Relaxed surfaces of TlBaIO6 (P312)

Miller indices refer to the conventional cell with roughly a = 5.6 Å, c = 5.7 Å. A slab's termination, or an adsorbate's site, needn't be the most stable one. Unless it was free, the lattice is the bulk crystal's, which may come from another functional.

A (2-1-12) slab (6 Ba, 6 I, 36 O and 6 Tl atoms), relaxed in r2SCAN:
54
Lattice="7.9046 0 0 0 9.6548 0 0 0 27.0914" pbc="T T F"
O 6.611 7.875 8.054
O 6.164 9.061 8.349
O 6.091 3.497 8.361
Tl 3.881 9.418 8.434
I 4.279 3.256 8.651
Ba 0.007 1.717 8.905
O 2.189 3.183 9.002
O 1.513 6.665 9.323
O 1.817 9.366 9.298
O 4.512 1.747 9.697
O 4.233 4.565 9.95
O 3.817 7.92 10.183
Tl 1.931 4.763 10.443
Ba 6.11 6.468 10.468
I 1.98 7.951 10.601
O 0.135 8.217 10.955
O 7.709 4.399 11.2
O 7.73 1.758 11.407
O 2.196 6.53 11.837
O 2.296 9.188 12.014
O 1.924 3.309 12.278
Ba 3.985 1.546 12.566
I 0.084 3.191 12.626
Tl 0.169 9.625 12.701
O 6.101 3.173 12.908
O 5.838 9.343 13.145
O 5.625 6.669 13.158
O 0.4 1.842 13.933
O 0.187 4.515 13.947
O 7.828 8 14.183
Tl 5.856 4.798 14.39
Ba 2.04 6.373 14.526
I 5.941 8.018 14.466
O 4.101 8.136 14.814
O 3.729 4.361 15.077
O 3.829 1.702 15.255
O 6.199 6.585 15.685
O 6.221 9.226 15.892
O 5.89 3.39 16.136
I 4.045 3.123 16.491
Ba 7.82 1.641 16.623
Tl 4.094 9.59 16.648
O 2.208 3.093 16.908
O 1.792 9.392 17.141
O 1.513 6.574 17.394
O 4.512 1.838 17.768
O 4.208 4.538 17.794
O 3.836 8.011 18.089
Ba 6.018 6.544 18.187
I 1.746 8.083 18.441
O 7.766 4.234 18.743
Tl 2.143 4.591 18.657
O 7.838 8.324 18.731
O 7.318 3.047 19.038

A (0001) slab (6 Ba, 6 I, 36 O and 6 Tl atoms), relaxed in r2SCAN:
54
Lattice="5.5742 0 0 0 9.6548 0 0 0 32.6136" pbc="T T F"
Ba 2.938 8.395 8.485
O 4.073 1.149 9.548
O 4.97 5.189 9.533
O 1.745 6.493 9.616
O 5.049 7.842 9.613
O 1.629 0.389 9.718
O 2.077 2.986 9.658
Tl 3.003 4.759 10.502
I 0.168 6.436 10.692
I 2.69 1.602 10.751
Tl 5.447 0.074 11
O 3.419 0.18 11.848
O 3.642 2.868 11.753
O 1.109 5.217 11.774
O 4.186 6.244 11.772
O 1.215 1.636 11.938
O 0.732 7.835 11.854
Ba 0.027 3.452 13.516
Ba 2.809 7.79 13.531
O 2.153 0.217 15.231
O 4.441 1.63 15.2
O 2.08 2.922 15.223
O 4.504 5.26 15.184
O 1.399 6.212 15.19
O 4.892 7.858 15.199
Tl 0.124 -0.001 16.194
I 2.897 1.605 16.284
I 5.464 6.432 16.33
Tl 2.663 4.827 16.419
O 3.857 0.433 17.429
O 1.388 1.384 17.424
O 3.469 3.031 17.415
O 0.634 5.045 17.383
O 3.92 6.457 17.413
O 0.707 7.75 17.39
Ba 5.552 2.963 19.082
Ba 2.76 8.279 19.097
O 1.572 6.463 20.676
O 1.678 0.389 20.84
O 4.175 1.417 20.841
O 2.055 3.007 20.76
O 4.942 5.008 20.765
O 4.719 7.696 20.861
Tl 2.914 4.901 21.614
I 2.619 1.608 21.922
I 0.097 6.43 21.862
Tl 5.358 9.586 22.111
O 1.158 5.217 22.895
O 1.042 1.665 22.998
O 3.312 3.014 23.001
O 0.71 7.814 22.956
O 3.392 0.362 23.08
O 4.288 5.977 23.065
Ba 5.423 3.568 24.128

A (10-12) slab (5 Ba, 5 I, 30 O and 5 Tl atoms), relaxed in r2SCAN with the first 16 atoms held:
45
Lattice="5.5742 0 0 0 11.1636 0 0 0 27.4146" pbc="T T F"
O 1.249 7.5 11.623
O 1.538 2.219 12.141
O 3.629 6.456 12.229
Ba 0 9.817 12.244
O 4.733 1.175 12.747
I 0 2.844 13.052
O 0.697 4.585 13.315
O 2.09 10.468 13.833
Tl 2.787 1.452 13.86
O 4.036 3.325 14.046
O 4.325 9.207 14.565
O 0.842 2.281 14.652
Ba 2.787 5.643 14.668
O 1.946 8.164 15.171
I 2.787 9.833 15.475
O 3.484 0.41 15.738
O 4.431 10.03 7.43
I 5.546 0.395 8.235
Tl 2.956 9.478 8.725
O 0.636 2.05 8.753
O 1.981 7.571 9.018
O 4.095 0.553 9.364
O 1.011 10.512 9.388
O 4.224 6.268 9.686
Ba 2.813 2.89 9.831
O 1.917 5.289 10.423
I 2.766 6.987 10.613
O 3.525 8.723 10.813
Tl 5.536 5.641 11.332
O 4.846 3.466 11.453
Tl 0.004 8.376 16.249
O 1.256 10.281 16.503
O 4.868 6.237 16.567
Ba 5.554 1.466 17.019
O 3.646 9.261 17.063
O 1.873 5.742 17.218
O 5.512 3.955 17.912
O 2.879 1.917 18.182
I 0.24 5.758 18.16
O 0.356 7.688 18.423
Tl 2.896 4.108 18.755
O 3.627 1.055 18.886
Ba 2.871 7.909 19.056
O 4.268 5.832 19.254
O 1.318 5.563 19.699
